Relaxed structures from a DFT study of H on O's site in HfZrO4 (P21)

They can include metastable forms and reference structures, such as a clean host or a free molecule. Learned potentials proposed many of the starting structures, and made any amorphous part.

A periodic cell (HHf32O127Zr32, charge +1), relaxed in r2SCAN:
192
Lattice="10.1016 -10.1551 -0.0009 -10.1016 -10.1551 0.0009 -10.097 0 -10.5312" pbc="T T T"
Hf -13.973 -15.233 -10.364
Hf -8.926 -15.226 -10.36
Hf -19.058 -10.193 -10.431
Hf -8.921 -10.153 -10.357
Hf -3.869 -10.152 -10.357
Hf -13.978 -5.075 -10.358
Hf -8.924 -5.076 -10.362
Hf -13.972 -10.153 -10.349
O -7.907 -17.054 -9.801
O -7.891 -11.952 -9.825
O -2.841 -11.95 -9.822
O -12.937 -11.946 -9.829
O -12.95 -6.881 -9.825
O -7.888 -6.865 -9.825
O -2.838 -6.875 -9.832
O -7.866 -1.726 -9.79
O -10.17 -19.031 -9.33
O -10.292 -13.954 -9.328
O -5.244 -13.957 -9.324
O -15.395 -8.894 -9.287
O -10.291 -8.879 -9.33
O -5.231 -8.88 -9.328
O -10.286 -3.796 -9.329
O -5.237 -3.806 -9.334
O -10.296 -16.488 -9.119
O -5.228 -16.499 -9.124
O -15.31 -11.43 -9.113
O -10.273 -11.418 -9.12
O -5.219 -11.417 -9.12
O -0.162 -11.412 -9.126
O -10.278 -6.339 -9.124
O -5.221 -6.342 -9.124
H -7.927 -19.566 -8.592
O -12.991 -14.524 -8.61
O -7.948 -14.54 -8.6
O -2.888 -14.525 -8.607
O -13.004 -9.442 -8.601
O -7.933 -9.442 -8.609
O -2.855 -9.426 -8.619
O -7.931 -4.348 -8.614
Zr -13.948 -12.697 -8.066
Zr -8.911 -12.683 -8.058
Zr -3.863 -12.685 -8.056
Zr -13.957 -7.597 -8.058
Zr -8.911 -7.604 -8.06
Zr -3.858 -7.602 -8.063
Zr -8.912 -2.535 -8.051
Zr -8.954 -17.686 -8.03
Zr -11.29 -15.204 -7.723
Zr -6.23 -15.219 -7.731
Zr -16.247 -10.17 -7.685
Zr -1.182 -10.154 -7.726
Zr -11.279 -10.142 -7.729
Zr -6.226 -10.144 -7.727
Zr -11.279 -5.066 -7.727
Zr -6.228 -5.067 -7.733
O -7.2 -17.079 -7.196
O -12.252 -11.985 -7.184
O -7.2 -11.986 -7.184
O -2.149 -11.98 -7.184
O -12.257 -6.904 -7.181
O -7.203 -6.901 -7.181
O -2.147 -6.902 -7.182
O -7.211 -1.794 -7.181
O -9.917 -13.955 -6.661
O -4.865 -13.961 -6.665
O -9.913 -8.88 -6.67
O -4.857 -8.88 -6.665
O 0.204 -8.884 -6.694
O -9.918 -3.802 -6.664
O -4.87 -3.795 -6.668
O -14.944 -8.885 -6.645
O -9.896 -16.492 -6.467
O -4.857 -16.499 -6.461
O -14.958 -11.404 -6.466
O -9.898 -11.415 -6.459
O -4.848 -11.419 -6.454
O 0.201 -11.419 -6.461
O -9.901 -6.339 -6.458
O -4.849 -6.337 -6.461
O -7.247 -14.492 -5.965
O -2.201 -14.486 -5.963
O -12.291 -9.414 -5.958
O -7.245 -9.41 -5.959
O -2.188 -9.413 -5.96
O 2.834 -9.405 -6.041
O -7.256 -4.321 -5.969
O -2.204 -4.326 -5.965
Hf -6.22 -17.763 -5.432
Hf -11.268 -12.684 -5.43
Hf -6.217 -12.69 -5.431
Hf -1.171 -12.693 -5.427
Hf -11.267 -7.612 -5.431
Hf -6.217 -7.613 -5.43
Hf -1.18 -7.613 -5.427
Hf -6.225 -2.544 -5.425
Hf -8.92 -15.223 -5.088
Hf -3.873 -15.228 -5.09
Hf -8.92 -10.152 -5.091
Hf -3.874 -10.15 -5.087
Hf 1.179 -10.156 -5.091
Hf -13.961 -10.145 -5.076
Hf -8.926 -5.074 -5.089
Hf -3.877 -5.073 -5.088
O -2.845 -17.029 -4.559
O -7.892 -11.953 -4.558
O -2.845 -11.948 -4.559
O 2.209 -11.945 -4.562
O -7.891 -6.871 -4.555
O -2.844 -6.873 -4.558
O 2.206 -6.872 -4.572
O -2.843 -1.787 -4.559
O -5.242 -13.954 -4.062
O -0.192 -13.957 -4.061
O -10.291 -8.881 -4.068
O -5.243 -8.878 -4.054
O -0.188 -8.881 -4.077
O 4.851 -8.879 -4.068
O -5.246 -3.803 -4.063
O -0.192 -3.802 -4.065
O -5.233 -16.493 -3.861
O -0.177 -16.498 -3.856
O -10.275 -11.422 -3.856
O -0.173 -11.418 -3.86
O 4.876 -11.42 -3.862
O -5.226 -6.342 -3.854
O -0.176 -6.342 -3.863
O -5.23 -11.413 -3.845
O 2.176 -9.438 -3.366
O -2.895 -19.594 -3.333
O -7.94 -14.522 -3.344
O -2.892 -14.528 -3.337
O 2.163 -14.523 -3.34
O -7.939 -9.449 -3.322
O -2.892 -9.443 -3.336
O -2.891 -4.368 -3.34
Zr -3.871 -17.751 -2.795
Zr -8.91 -12.692 -2.803
Zr -3.862 -12.684 -2.792
Zr 1.187 -12.686 -2.792
Zr -8.914 -7.605 -2.797
Zr -3.868 -7.606 -2.786
Zr 1.189 -7.607 -2.799
Zr -3.869 -2.533 -2.793
Zr -6.231 -15.219 -2.462
Zr -1.182 -15.225 -2.46
Zr -11.294 -10.149 -2.48
Zr -6.23 -10.145 -2.454
Zr -1.182 -10.147 -2.465
Zr 3.874 -10.145 -2.464
Zr -6.232 -5.07 -2.46
Zr -1.182 -5.071 -2.467
O -2.153 -17.07 -1.912
O -7.223 -11.966 -1.896
O -2.152 -11.985 -1.921
O 2.898 -11.985 -1.919
O -7.21 -6.912 -1.903
O -2.156 -6.908 -1.918
O 2.894 -6.902 -1.92
O -2.159 -1.832 -1.921
O -4.871 -13.956 -1.399
O 0.187 -13.965 -1.399
O -9.927 -8.894 -1.419
O -4.879 -8.88 -1.375
O 0.183 -8.883 -1.409
O 5.241 -8.882 -1.4
O -4.871 -3.804 -1.397
O 0.179 -3.805 -1.405
O -4.856 -16.494 -1.199
O 0.197 -16.508 -1.186
O -9.913 -11.43 -1.201
O -4.857 -11.419 -1.184
O 0.201 -11.421 -1.196
O 5.25 -11.417 -1.194
O -4.853 -6.34 -1.193
O 0.198 -6.343 -1.198
O -2.202 -14.486 -0.698
O 2.85 -14.496 -0.69
O -2.204 -9.415 -0.695
O 2.849 -9.409 -0.705
O 7.923 -9.425 -0.685
O -2.204 -4.338 -0.695
O 2.84 -4.314 -0.701
O -7.265 -9.408 -0.634
Hf -1.172 -17.778 -0.168
Hf -6.219 -12.689 -0.158
Hf -1.167 -12.689 -0.168
Hf 3.88 -12.69 -0.165
Hf -6.225 -7.602 -0.155
Hf -1.171 -7.615 -0.169
Hf 3.879 -7.615 -0.166
Hf -1.192 -2.553 -0.168

A periodic cell (HHf32O127Zr32, charge -1), relaxed in r2SCAN:
192
Lattice="10.1016 -10.1551 -0.0009 -10.1016 -10.1551 0.0009 -10.097 0 -10.5312" pbc="T T T"
Hf -13.971 -15.235 -10.359
Hf -8.933 -15.197 -10.367
Hf -13.985 -10.151 -10.364
Hf -3.865 -10.156 -10.36
Hf -8.926 -10.144 -10.367
Hf -13.977 -5.084 -10.351
Hf -19.027 -10.232 -10.313
Hf -8.918 -5.059 -10.345
O -2.895 -11.984 -9.867
O -7.92 -1.884 -9.928
O -7.906 -16.968 -9.825
O -12.951 -11.949 -9.829
O -7.898 -11.946 -9.839
O -12.953 -6.877 -9.83
O -7.897 -6.883 -9.84
O -2.833 -6.874 -9.836
O -15.317 -8.891 -9.352
O -10.18 -19.015 -9.306
O -5.252 -13.959 -9.335
O -10.302 -13.936 -9.332
O -10.294 -8.873 -9.338
O -5.232 -8.882 -9.337
O -10.296 -3.798 -9.337
O -5.236 -3.811 -9.338
O -15.354 -11.432 -9.173
O -0.322 -11.441 -9.225
O -10.296 -16.469 -9.13
O -5.239 -16.509 -9.109
O -10.28 -11.407 -9.131
O -5.238 -11.414 -9.128
O -10.28 -6.338 -9.129
O -5.221 -6.347 -9.126
H -7.748 -19.178 -8.708
O -12.998 -14.513 -8.609
O -7.95 -14.502 -8.607
O -2.89 -14.522 -8.609
O -12.988 -9.455 -8.61
O -7.942 -9.445 -8.613
O -2.85 -9.439 -8.626
O -7.928 -4.381 -8.62
Zr -8.93 -17.667 -8.052
Zr -13.997 -12.662 -8.065
Zr -8.919 -12.668 -8.064
Zr -3.855 -12.677 -8.072
Zr -8.914 -7.598 -8.07
Zr -3.851 -7.61 -8.069
Zr -8.908 -2.426 -8.092
Zr -13.986 -7.636 -8.045
Zr -16.512 -10.239 -7.786
Zr -11.299 -15.191 -7.729
Zr -6.231 -15.2 -7.732
Zr -11.288 -10.142 -7.734
Zr -6.229 -10.137 -7.736
Zr -1.118 -10.14 -7.741
Zr -6.243 -5.058 -7.734
Zr -11.263 -5.043 -7.737
O -7.232 -16.993 -7.164
O -12.261 -11.988 -7.196
O -7.207 -11.973 -7.191
O -2.161 -11.977 -7.197
O -12.262 -6.903 -7.193
O -7.2 -6.918 -7.196
O -2.152 -6.891 -7.19
O -7.119 -2.008 -7.21
O -9.921 -13.94 -6.671
O -4.868 -13.943 -6.67
O -14.989 -8.861 -6.65
O -9.92 -8.874 -6.675
O -4.863 -8.879 -6.677
O 0.205 -8.84 -6.664
O -9.909 -3.782 -6.658
O -4.843 -3.813 -6.662
O -9.913 -16.466 -6.464
O -4.862 -16.477 -6.465
O -14.967 -11.406 -6.486
O -9.907 -11.406 -6.464
O -4.854 -11.408 -6.469
O -9.904 -6.334 -6.469
O -4.846 -6.349 -6.461
O 0.155 -11.407 -6.442
O -7.255 -14.46 -5.966
O -2.204 -14.49 -5.97
O -12.309 -9.406 -5.971
O -7.25 -9.409 -5.964
O -2.189 -9.398 -5.977
O 2.803 -9.409 -6.04
O -2.196 -4.333 -5.958
O -7.219 -4.389 -5.934
Hf -6.212 -17.772 -5.463
Hf -11.281 -12.679 -5.437
Hf -6.221 -12.673 -5.435
Hf -1.178 -12.698 -5.441
Hf -11.28 -7.605 -5.448
Hf -6.225 -7.604 -5.437
Hf -1.176 -7.601 -5.436
Hf -6.208 -2.555 -5.435
Hf -8.918 -15.218 -5.094
Hf -3.879 -15.224 -5.1
Hf -14.007 -10.138 -5.125
Hf -8.929 -10.143 -5.096
Hf -3.868 -10.142 -5.108
Hf 1.157 -10.144 -5.102
Hf -8.93 -5.064 -5.103
Hf -3.878 -5.078 -5.095
O -2.848 -17.022 -4.566
O -7.904 -11.941 -4.573
O -2.852 -11.944 -4.571
O 2.198 -11.95 -4.593
O -7.904 -6.878 -4.564
O -2.851 -6.875 -4.563
O 2.203 -6.873 -4.57
O -2.86 -1.793 -4.579
O -5.246 -13.951 -4.072
O -0.198 -13.95 -4.06
O -10.298 -8.873 -4.076
O -5.245 -8.876 -4.075
O -0.204 -8.873 -4.067
O 4.834 -8.88 -4.069
O -5.238 -3.81 -4.056
O -0.191 -3.793 -4.072
O -5.228 -16.499 -3.869
O -0.185 -16.49 -3.866
O -10.288 -11.413 -3.869
O -5.234 -11.406 -3.87
O -0.182 -11.414 -3.857
O 4.868 -11.416 -3.872
O -5.232 -6.344 -3.852
O -0.178 -6.335 -3.866
O -2.901 -19.595 -3.353
O 2.157 -9.446 -3.364
O -7.944 -14.523 -3.345
O -2.892 -14.518 -3.347
O 2.155 -14.523 -3.338
O -7.951 -9.448 -3.326
O -2.898 -9.445 -3.346
O -2.885 -4.363 -3.347
Zr -3.863 -17.763 -2.803
Zr -8.918 -12.675 -2.8
Zr -3.87 -12.673 -2.808
Zr 1.185 -12.677 -2.808
Zr -8.926 -7.602 -2.795
Zr -3.876 -7.61 -2.789
Zr 1.185 -7.599 -2.804
Zr -3.87 -2.525 -2.804
Zr -6.233 -15.229 -2.476
Zr -1.185 -15.216 -2.468
Zr -11.285 -10.131 -2.476
Zr -6.241 -10.148 -2.465
Zr -1.186 -10.135 -2.467
Zr 3.869 -10.139 -2.474
Zr -6.238 -5.076 -2.458
Zr -1.181 -5.069 -2.468
O -7.187 -11.998 -1.954
O -2.154 -17.062 -1.916
O -2.158 -11.981 -1.927
O 2.892 -11.978 -1.932
O -7.215 -6.926 -1.907
O -2.16 -6.91 -1.927
O 2.902 -6.921 -1.933
O -2.161 -1.821 -1.937
O -4.861 -13.965 -1.415
O 0.176 -13.945 -1.408
O -9.938 -8.864 -1.415
O -4.891 -8.883 -1.411
O 0.183 -8.877 -1.408
O 5.237 -8.882 -1.406
O -4.874 -3.805 -1.406
O 0.18 -3.8 -1.412
O -4.851 -16.499 -1.202
O 0.193 -16.482 -1.195
O -9.899 -11.409 -1.22
O -4.844 -11.421 -1.221
O 0.193 -11.411 -1.201
O 5.24 -11.412 -1.21
O -4.872 -6.35 -1.179
O 0.198 -6.336 -1.198
O -2.202 -14.483 -0.7
O 2.842 -14.473 -0.705
O -2.208 -9.406 -0.705
O 2.85 -9.41 -0.707
O 7.911 -9.414 -0.695
O -2.211 -4.355 -0.708
O 2.863 -4.366 -0.718
O -7.251 -9.457 -0.622
Hf -1.153 -17.777 -0.171
Hf -6.208 -12.714 -0.193
Hf -1.181 -12.679 -0.172
Hf 3.881 -12.684 -0.175
Hf -1.179 -7.604 -0.169
Hf 3.881 -7.611 -0.171
Hf -1.188 -2.544 -0.188
Hf -6.246 -7.627 -0.128

A periodic cell (HHf32O127Zr32, charge -3), relaxed in r2SCAN:
192
Lattice="10.1016 -10.1551 -0.0009 -10.1016 -10.1551 0.0009 -10.097 0 -10.5312" pbc="T T T"
Hf -13.959 -10.171 -10.383
Hf -8.93 -10.122 -10.36
Hf -3.864 -10.149 -10.354
Hf -8.938 -15.257 -10.29
Hf -13.957 -15.235 -10.338
Hf -19.043 -10.181 -10.341
Hf -13.993 -5.089 -10.342
Hf -8.92 -5.044 -10.338
O -2.895 -11.977 -9.859
O -2.891 -6.915 -9.852
O -7.892 -1.78 -9.858
O -7.871 -16.949 -9.751
O -12.928 -11.96 -9.829
O -7.888 -11.897 -9.833
O -12.938 -6.855 -9.81
O -7.895 -6.856 -9.818
O -15.233 -8.887 -9.402
O -10.274 -13.9 -9.319
O -5.238 -13.947 -9.345
O -10.295 -8.851 -9.323
O -5.252 -8.882 -9.335
O -0.113 -8.87 -9.293
O -10.299 -3.793 -9.332
O -5.24 -3.808 -9.337
O -10.426 -16.409 -9.25
O -15.317 -11.441 -9.195
O -0.3 -11.449 -9.224
H -17.685 -9.206 -9.175
O -5.23 -16.498 -9.075
O -10.279 -11.379 -9.13
O -5.241 -11.411 -9.121
O -10.274 -6.322 -9.112
O -5.242 -6.341 -9.114
O -12.988 -14.533 -8.599
O -2.892 -14.514 -8.597
O -7.921 -14.422 -8.62
O -12.973 -9.457 -8.608
O -7.946 -9.417 -8.609
O -2.877 -9.449 -8.616
O -7.936 -4.336 -8.608
Zr -13.982 -12.67 -8.065
Zr -3.861 -12.67 -8.068
Zr -8.925 -12.649 -8.061
Zr -8.92 -7.586 -8.056
Zr -3.859 -7.613 -8.069
Zr -8.927 -2.413 -8.073
Zr -8.489 -18.263 -7.957
Zr -13.997 -7.63 -8.043
Zr -16.466 -10.135 -7.824
Zr -11.24 -15.264 -7.736
Zr -6.26 -15.187 -7.712
Zr -11.292 -10.129 -7.723
Zr -6.236 -10.128 -7.736
Zr -1.113 -10.119 -7.739
Zr -11.277 -5.043 -7.732
Zr -6.248 -5.044 -7.734
O -12.26 -11.967 -7.193
O -2.158 -11.989 -7.197
O -7.212 -11.939 -7.178
O -12.256 -6.903 -7.188
O -7.215 -6.893 -7.183
O -2.189 -6.904 -7.181
O -7.183 -1.898 -7.175
O -7.24 -16.834 -7.05
O -9.918 -13.93 -6.679
O -4.865 -13.932 -6.654
O -9.925 -8.861 -6.662
O -4.888 -8.866 -6.675
O -9.915 -3.781 -6.667
O -4.873 -3.802 -6.675
O -14.989 -8.874 -6.637
O 0.122 -8.879 -6.581
O -14.943 -11.426 -6.461
O -9.911 -11.399 -6.462
O -4.851 -11.393 -6.472
O -9.905 -6.324 -6.461
O -4.822 -16.479 -6.447
O 0.161 -11.422 -6.44
O -4.865 -6.333 -6.448
O 0.083 -6.274 -6.356
O -2.198 -14.491 -5.958
O -12.316 -9.394 -5.957
O -7.267 -9.386 -5.971
O -2.23 -9.397 -5.978
O 2.698 -9.238 -6.041
O -2.227 -4.301 -5.96
O -7.269 -14.394 -5.937
O -7.24 -4.354 -5.945
Hf -6.222 -17.726 -5.456
Hf -11.292 -12.688 -5.443
Hf -6.222 -12.655 -5.431
Hf -1.185 -12.69 -5.439
Hf -11.288 -7.593 -5.441
Hf -6.231 -7.591 -5.432
Hf -1.186 -7.589 -5.427
Hf -6.221 -2.52 -5.447
Hf -8.926 -15.23 -5.106
Hf -3.881 -15.212 -5.088
Hf -14.017 -10.136 -5.115
Hf -8.942 -10.131 -5.093
Hf -3.873 -10.133 -5.106
Hf 1.129 -10.117 -5.082
Hf -8.931 -5.051 -5.099
Hf -3.881 -5.06 -5.093
O -7.897 -11.907 -4.556
O -2.854 -11.941 -4.568
O 2.201 -11.912 -4.572
O -7.906 -6.855 -4.558
O -2.858 -1.785 -4.564
O -2.846 -17.014 -4.549
O -2.864 -6.85 -4.545
O 2.215 -6.835 -4.506
O -5.247 -13.941 -4.06
O -0.194 -13.94 -4.065
O -10.313 -8.862 -4.063
O -5.249 -8.866 -4.084
O 4.825 -8.868 -4.06
O -5.247 -3.792 -4.064
O -0.196 -3.794 -4.075
O -0.22 -8.858 -4.023
O -0.189 -16.479 -3.87
O -10.296 -11.404 -3.874
O -5.228 -11.413 -3.875
O -0.193 -11.405 -3.852
O 4.859 -11.4 -3.862
O -5.222 -16.478 -3.848
O -5.248 -6.335 -3.836
O -0.177 -6.333 -3.8
O -7.954 -9.421 -3.362
O -2.91 -19.586 -3.339
O -7.948 -14.502 -3.323
O -2.884 -14.508 -3.339
O 2.154 -14.506 -3.342
O -2.9 -9.437 -3.34
O 2.149 -9.43 -3.349
O -2.895 -4.353 -3.334
Zr -3.86 -17.749 -2.784
Zr -8.927 -12.667 -2.804
Zr -3.867 -12.671 -2.801
Zr 1.183 -12.669 -2.799
Zr -8.929 -7.591 -2.792
Zr -3.891 -7.596 -2.776
Zr 1.185 -7.582 -2.777
Zr -3.885 -2.518 -2.805
Zr -6.243 -15.206 -2.462
Zr -1.175 -15.214 -2.457
Zr -11.295 -10.13 -2.463
Zr -6.243 -10.137 -2.492
Zr -1.186 -10.12 -2.458
Zr 3.863 -10.123 -2.467
Zr -1.192 -5.058 -2.459
Zr -6.255 -5.072 -2.433
O -2.153 -17.047 -1.903
O -7.198 -11.999 -1.939
O -2.161 -11.963 -1.921
O 2.886 -11.966 -1.926
O -7.226 -6.911 -1.895
O -2.174 -6.898 -1.908
O 2.894 -6.887 -1.899
O -2.177 -1.821 -1.93
O -4.866 -13.952 -1.403
O 0.166 -13.939 -1.41
O -9.938 -8.864 -1.397
O -4.875 -8.896 -1.44
O 0.184 -8.864 -1.385
O 5.232 -8.869 -1.398
O -4.88 -3.804 -1.407
O 0.171 -3.795 -1.403
O -4.858 -16.484 -1.19
O 0.227 -16.484 -1.229
O -9.913 -11.418 -1.242
O -4.843 -11.42 -1.235
O 0.199 -11.4 -1.197
O 5.228 -11.408 -1.201
O -4.891 -6.357 -1.151
O 0.189 -6.325 -1.168
O -7.265 -9.448 -0.778
O -2.203 -14.477 -0.697
O 2.823 -14.464 -0.705
O -2.193 -9.39 -0.699
O 2.842 -9.383 -0.705
O 7.909 -9.427 -0.688
O -2.219 -4.349 -0.691
O 2.851 -4.329 -0.692
Hf -6.204 -12.679 -0.179
Hf -1.159 -12.685 -0.169
Hf 3.864 -12.689 -0.166
Hf -1.182 -7.588 -0.154
Hf 3.884 -7.593 -0.159
Hf -1.194 -2.535 -0.186
Hf -1.125 -17.741 -0.125
Hf -6.293 -7.669 -0.101

A periodic cell (HHf32O127Zr32, charge -2, atomic moments summing to 0.7 μB), relaxed in r2SCAN:
192
Lattice="10.1016 -10.1551 -0.0009 -10.1016 -10.1551 0.0009 -10.097 0 -10.5312" pbc="T T T"
Hf -13.967 -15.242 -10.358
Hf -8.93 -15.194 -10.368
Hf -3.86 -10.159 -10.366
Hf -14.002 -10.15 -10.371
Hf -8.927 -10.141 -10.372
Hf -13.973 -5.083 -10.357
Hf -8.915 -5.055 -10.346
Hf -18.9 -10.26 -10.173
O -2.895 -11.983 -9.871
O -7.903 -6.896 -9.85
O -7.969 -2.028 -9.948
O -7.902 -16.955 -9.831
O -12.949 -11.942 -9.834
O -7.896 -11.942 -9.845
O -12.951 -6.871 -9.84
O -2.831 -6.878 -9.84
O -15.326 -8.876 -9.376
O -10.174 -19.022 -9.315
O -5.253 -13.957 -9.345
O -10.303 -13.934 -9.336
O -10.299 -8.874 -9.346
O -5.23 -8.886 -9.343
O -10.315 -3.815 -9.332
O -5.242 -3.823 -9.338
O -15.36 -11.453 -9.212
O -0.322 -11.456 -9.215
O -10.298 -16.469 -9.133
O -5.238 -16.498 -9.114
O -10.277 -11.406 -9.138
O -5.239 -11.415 -9.136
O -5.221 -6.355 -9.127
O -10.282 -6.344 -9.135
H -7.771 -19.177 -8.781
O -12.998 -14.515 -8.612
O -7.95 -14.493 -8.611
O -2.898 -14.525 -8.609
O -12.998 -9.458 -8.619
O -7.943 -9.446 -8.619
O -2.848 -9.441 -8.631
O -7.95 -4.434 -8.599
Zr -14.01 -12.651 -8.072
Zr -8.919 -12.665 -8.068
Zr -3.854 -12.676 -8.08
Zr -14.006 -7.644 -8.05
Zr -8.917 -7.6 -8.079
Zr -3.845 -7.615 -8.075
Zr -8.924 -2.457 -8.089
Zr -8.938 -17.674 -8.045
Zr -16.61 -10.235 -7.847
Zr -11.301 -15.188 -7.732
Zr -6.231 -15.198 -7.739
Zr -11.297 -10.145 -7.745
Zr -6.229 -10.135 -7.744
Zr -1.105 -10.145 -7.75
Zr -11.273 -5.054 -7.742
Zr -6.243 -5.065 -7.733
O -7.226 -16.993 -7.179
O -12.255 -11.994 -7.205
O -7.21 -11.967 -7.195
O -2.167 -11.982 -7.196
O -12.27 -6.911 -7.203
O -7.198 -6.93 -7.207
O -2.155 -6.885 -7.192
O -7.135 -2.013 -7.213
O -9.922 -13.936 -6.675
O -4.871 -13.94 -6.675
O -9.924 -8.876 -6.693
O -4.865 -8.881 -6.687
O 0.179 -8.831 -6.659
O -4.845 -3.819 -6.667
O -14.983 -8.855 -6.645
O -9.922 -3.793 -6.649
O -9.915 -16.459 -6.458
O -4.869 -16.47 -6.468
O -14.939 -11.432 -6.493
O -9.909 -11.406 -6.474
O -4.855 -11.405 -6.479
O -4.847 -6.352 -6.462
O -9.906 -6.337 -6.475
O 0.145 -11.409 -6.433
O -7.258 -14.456 -5.967
O -2.209 -14.491 -5.975
O -12.308 -9.412 -5.98
O -7.25 -9.407 -5.977
O -2.199 -9.392 -5.982
O 2.772 -9.36 -6.017
O -2.194 -4.334 -5.957
O -7.218 -4.394 -5.934
Hf -6.223 -17.778 -5.47
Hf -11.284 -7.608 -5.459
Hf -6.204 -2.543 -5.45
Hf -11.282 -12.676 -5.44
Hf -6.223 -12.67 -5.442
Hf -1.184 -12.698 -5.438
Hf -6.228 -7.604 -5.446
Hf -1.179 -7.598 -5.44
Hf -8.92 -15.206 -5.087
Hf -3.884 -15.225 -5.102
Hf -14.02 -10.135 -5.143
Hf -8.931 -10.139 -5.111
Hf -3.87 -10.138 -5.117
Hf 1.157 -10.136 -5.107
Hf -8.931 -5.065 -5.106
Hf -3.881 -5.072 -5.101
O -2.846 -17.019 -4.573
O -7.904 -11.936 -4.575
O -2.856 -11.939 -4.574
O 2.202 -11.94 -4.596
O -7.904 -6.874 -4.582
O -2.856 -6.87 -4.568
O 2.203 -6.852 -4.563
O -2.857 -1.795 -4.581
O -5.25 -13.949 -4.076
O -0.199 -13.948 -4.061
O -10.295 -8.87 -4.102
O -5.245 -8.87 -4.086
O -0.209 -8.866 -4.065
O 4.828 -8.879 -4.067
O -5.238 -3.801 -4.063
O -0.193 -3.783 -4.066
O -5.22 -16.499 -3.868
O -0.187 -16.486 -3.867
O -10.288 -11.403 -3.88
O -5.237 -11.407 -3.888
O -0.186 -11.412 -3.853
O 4.868 -11.41 -3.88
O -5.236 -6.336 -3.858
O -0.184 -6.328 -3.864
O -2.897 -19.589 -3.362
O -2.892 -14.512 -3.352
O -7.951 -9.438 -3.359
O -2.897 -9.441 -3.354
O 2.148 -9.444 -3.355
O -7.945 -14.513 -3.338
O 2.154 -14.513 -3.345
O -2.889 -4.361 -3.349
Zr -3.856 -17.766 -2.806
Zr -3.875 -12.668 -2.815
Zr 1.184 -12.67 -2.813
Zr -8.926 -12.65 -2.788
Zr -8.929 -7.6 -2.801
Zr -3.877 -7.603 -2.798
Zr 1.183 -7.594 -2.807
Zr -3.862 -2.516 -2.812
Zr -6.236 -15.233 -2.48
Zr -1.186 -15.211 -2.469
Zr -11.268 -10.124 -2.473
Zr -6.247 -10.138 -2.478
Zr -1.189 -10.132 -2.469
Zr 3.868 -10.133 -2.48
Zr -6.239 -5.063 -2.465
Zr -1.183 -5.056 -2.464
O -7.178 -11.997 -1.958
O -2.161 -17.046 -1.917
O -2.159 -11.98 -1.933
O 2.892 -11.974 -1.938
O -7.221 -6.895 -1.926
O -2.16 -6.906 -1.935
O 2.906 -6.931 -1.94
O -2.154 -1.817 -1.936
O -9.979 -8.818 -1.465
O -4.861 -13.963 -1.418
O 0.175 -13.936 -1.412
O -4.882 -8.878 -1.431
O 0.181 -8.873 -1.411
O 5.236 -8.88 -1.412
O -4.872 -3.798 -1.413
O 0.183 -3.791 -1.406
O -4.852 -16.5 -1.2
O 0.193 -16.465 -1.197
O -9.875 -11.387 -1.222
O -4.838 -11.415 -1.245
O 0.191 -11.405 -1.203
O 5.241 -11.409 -1.219
O -4.872 -6.343 -1.189
O 0.197 -6.33 -1.202
O -2.205 -14.477 -0.702
O 2.839 -14.463 -0.712
O -7.264 -9.407 -0.717
O -2.212 -9.403 -0.71
O 2.852 -9.414 -0.708
O 7.903 -9.406 -0.702
O 2.878 -4.399 -0.716
O -2.209 -4.347 -0.71
Hf -1.138 -17.784 -0.181
Hf -6.2 -12.72 -0.203
Hf -1.185 -12.675 -0.177
Hf 3.882 -12.68 -0.182
Hf -6.254 -7.624 -0.153
Hf -1.182 -7.6 -0.174
Hf 3.883 -7.612 -0.176
Hf -1.161 -2.517 -0.191
